Relaxed structures: Fm-3m K2PtCl6(111) on P63/mmc WSe2(0001)

1 cell of K2PtCl6(111) on 4 of WSe2(0001), with [01-1] along [11-20]; the film is strained by −3.4% and −3.4% in the plane and +2.5% along its normal. The learned potential PET-MAD placed the film on the substrate, for up to three pairs of terminations. DFT then relaxed up to 6 Å on each side of the interface, with the rest of the substrate held and the rest of the film rigid, and the same atoms of each slab alone.

The interface (24 Cl, 8 K, 4 Pt, 32 Se and 16 W atoms), relaxed in r2SCAN+rVV10:
84
Lattice="6.5986 0 0 -3.2993 5.7146 0 0 0 60.48" pbc="T T F"
Se 1.656 0.946 7.158
Se 4.955 0.946 7.158
Se 0.006 3.803 7.158
Se 3.306 3.803 7.158
W 0.004 1.898 8.822
W 3.303 1.898 8.822
W -1.646 4.755 8.822
W 1.653 4.755 8.822
Se 1.653 0.945 10.482
Se 4.953 0.945 10.482
Se 0.004 3.803 10.482
Se 3.303 3.803 10.482
Se 0 1.905 13.798
Se 3.299 1.905 13.798
Se -1.65 4.762 13.798
Se 1.65 4.762 13.798
W 1.65 0.952 15.465
W 4.949 0.952 15.465
W 0 3.81 15.465
W 3.299 3.81 15.465
Se 0 1.905 17.131
Se 3.299 1.905 17.131
Se -1.65 4.762 17.131
Se 1.65 4.762 17.131
Se 1.65 0.952 20.34
Se 4.949 0.952 20.34
Se 0 3.81 20.34
Se 3.299 3.81 20.34
W 0 1.905 22.006
W 3.299 1.905 22.006
W -1.65 4.762 22.006
W 1.65 4.762 22.006
Se 1.65 0.952 23.672
Se 4.949 0.952 23.672
Se 0 3.81 23.672
Se 3.299 3.81 23.672
Se 0.001 1.928 26.924
Se 3.3 1.931 26.933
Se -1.651 4.784 26.933
Se 1.653 4.783 26.933
W 1.647 0.977 28.594
W 4.954 0.977 28.594
W 0.001 3.829 28.594
W 3.3 3.833 28.604
Se 0.001 1.929 30.261
Se 3.301 1.922 30.261
Se -1.644 4.788 30.262
Se 1.646 4.788 30.261
Cl 1.65 2.886 33.442
Cl 0 0.069 33.451
Cl -1.615 2.908 33.455
K 3.316 0.052 33.575
Pt 0.017 1.956 34.796
Cl 1.633 1.01 36.171
Cl 4.995 1.034 36.183
Cl 0.036 3.825 36.176
K 3.319 3.862 36.267
K 0.016 1.961 39.055
Cl 3.276 1.991 39.128
Cl -1.641 4.771 39.128
Cl 1.706 4.841 39.137
Pt 3.315 3.866 40.496
Cl 0.061 0.027 41.864
K 3.315 0.054 41.939
Cl 4.922 2.886 41.855
Cl 1.674 2.96 41.866
Cl 4.958 0.961 44.848
Cl -0.023 3.896 44.848
K 3.315 3.866 44.774
Cl 1.706 1.032 44.856
Pt 3.315 0.056 46.216
Cl 3.361 1.932 47.584
Cl 1.623 4.79 47.574
Cl -1.625 4.865 47.586
K 0.015 1.959 47.659
K 3.318 0.054 50.469
Cl -0.006 0.093 50.571
Cl -1.584 2.918 50.575
Cl 1.649 2.87 50.568
Pt 0.022 1.961 51.963
K 3.322 3.867 53.158
Cl 1.644 1 53.321
Cl 4.977 1.038 53.323
Cl 0.046 3.846 53.322

The strained slab of Fm-3m K2PtCl6(111) alone (24 Cl, 8 K and 4 Pt atoms), relaxed in r2SCAN+rVV10:
36
Lattice="6.5986 0 0 -3.2993 5.7146 0 0 0 33.6" pbc="T T F"
Cl 1.63 2.9 6.849
Cl -0.006 0.079 6.883
Cl -1.631 2.909 6.896
K 3.313 0.062 7.034
Pt 0.015 1.967 8.225
Cl 1.645 1.033 9.596
Cl 5.012 1.044 9.634
Cl 0.039 3.837 9.607
K 3.323 3.875 9.702
K 0.017 1.968 12.515
Cl 3.278 1.998 12.589
Cl -1.639 4.778 12.589
Cl 1.708 4.849 12.597
Pt 3.317 3.873 13.957
Cl 0.063 0.035 15.325
Cl 4.923 2.893 15.316
Cl 1.676 2.967 15.327
K 3.316 0.061 15.4
K 3.317 3.873 18.235
Cl 1.708 1.039 18.317
Cl 4.959 0.968 18.308
Cl -0.021 3.903 18.308
Pt 3.317 0.063 19.676
Cl 3.362 1.94 21.044
Cl 1.624 4.798 21.035
Cl -1.623 4.872 21.046
K 0.017 1.966 21.119
K 3.32 0.061 23.93
Cl -0.005 0.1 24.032
Cl -1.582 2.926 24.036
Cl 1.651 2.877 24.029
Pt 0.024 1.968 25.424
K 3.323 3.874 26.618
Cl 1.646 1.007 26.781
Cl 4.978 1.046 26.783
Cl 0.048 3.853 26.782
